Relaxed structures from a DFT study of the reaction CH3OH* → CH3* + OH* on Mo(110) precovered with 6.2 Br per nm²

They can include metastable forms and reference structures, such as a clean host or a free molecule. Learned potentials proposed many of the starting structures, and made any amorphous part.

A slab (Br7Mo64), relaxed in rev-vdW-DF2 with the first 32 atoms held:
71
Lattice="10.9074 0 0 -3.6358 10.2836 0 0 0 25" pbc="T T F"
Mo 0 0 6
Mo 2.727 0 6
Mo 5.454 0 6
Mo 8.181 0 6
Mo -0.909 2.571 6
Mo 1.818 2.571 6
Mo 4.545 2.571 6
Mo 7.272 2.571 6
Mo -1.818 5.142 6
Mo 0.909 5.142 6
Mo 3.636 5.142 6
Mo 6.363 5.142 6
Mo -2.727 7.713 6
Mo 0 7.713 6
Mo 2.727 7.713 6
Mo 5.454 7.713 6
Mo 0.909 1.285 8.226
Mo 3.636 1.285 8.226
Mo 6.363 1.285 8.226
Mo 9.089 1.285 8.226
Mo 0 3.856 8.226
Mo 2.727 3.856 8.226
Mo 5.454 3.856 8.226
Mo 8.181 3.856 8.226
Mo -0.909 6.427 8.226
Mo 1.818 6.427 8.226
Mo 4.545 6.427 8.226
Mo 7.272 6.427 8.226
Mo -1.818 8.998 8.226
Mo 0.909 8.998 8.226
Mo 3.636 8.998 8.226
Mo 6.363 8.998 8.226
Mo 2.713 0.01 10.409
Mo 4.549 2.56 10.45
Mo -2.715 7.712 10.45
Mo -0.004 0.015 10.471
Mo 1.803 2.57 10.471
Mo 7.274 2.57 10.481
Mo 9.984 2.581 10.47
Mo -1.817 5.14 10.481
Mo 0.925 5.132 10.453
Mo 3.634 5.14 10.475
Mo 6.348 5.152 10.451
Mo 0.009 7.706 10.479
Mo 2.714 7.722 10.452
Mo 5.455 7.715 10.475
Mo 1.827 10.277 10.479
Mo 4.559 10.272 10.453
Mo 4.499 6.46 12.547
Mo 0.82 9.061 12.539
Mo 0.981 1.235 12.563
Mo 6.426 1.259 12.57
Mo 2.751 3.82 12.562
Mo 8.123 3.897 12.571
Mo -0.863 6.377 12.57
Mo 6.405 8.988 12.562
Mo 3.626 1.323 12.66
Mo 9.084 1.291 12.742
Mo 5.45 3.846 12.738
Mo -0.007 3.861 12.742
Mo 1.813 6.424 12.738
Mo 7.28 6.435 12.738
Mo -1.857 8.995 12.66
Mo 3.638 9.004 12.737
Br 5.154 1.961 14.774
Br 9.235 3.111 14.784
Br 1.691 4.599 14.801
Br 5.622 5.666 14.767
Br -1.948 7.342 14.774
Br 1.941 8.269 14.753
Br 5.318 9.729 14.801
